Relaxed surfaces of ZrMg2 (P-3m1)

Miller indices refer to the conventional cell with roughly a = 3.2 Å, c = 15.4 Å. A slab's termination, or an adsorbate's site, needn't be the most stable one. Unless it was free, the lattice is the bulk crystal's, which may come from another functional.

A (0001) slab (4 Mg and 2 Zr atoms), relaxed in PBEsol:
6
Lattice="3.1816 0 0 -1.5908 2.7553 0 0 0 27.8379" pbc="T T F"
Mg 1.591 0.918 7.394
Mg 0 1.837 10.039
Zr 1.591 0.918 12.689
Zr 0 1.837 15.149
Mg 1.591 0.918 17.798
Mg 0 1.837 20.444
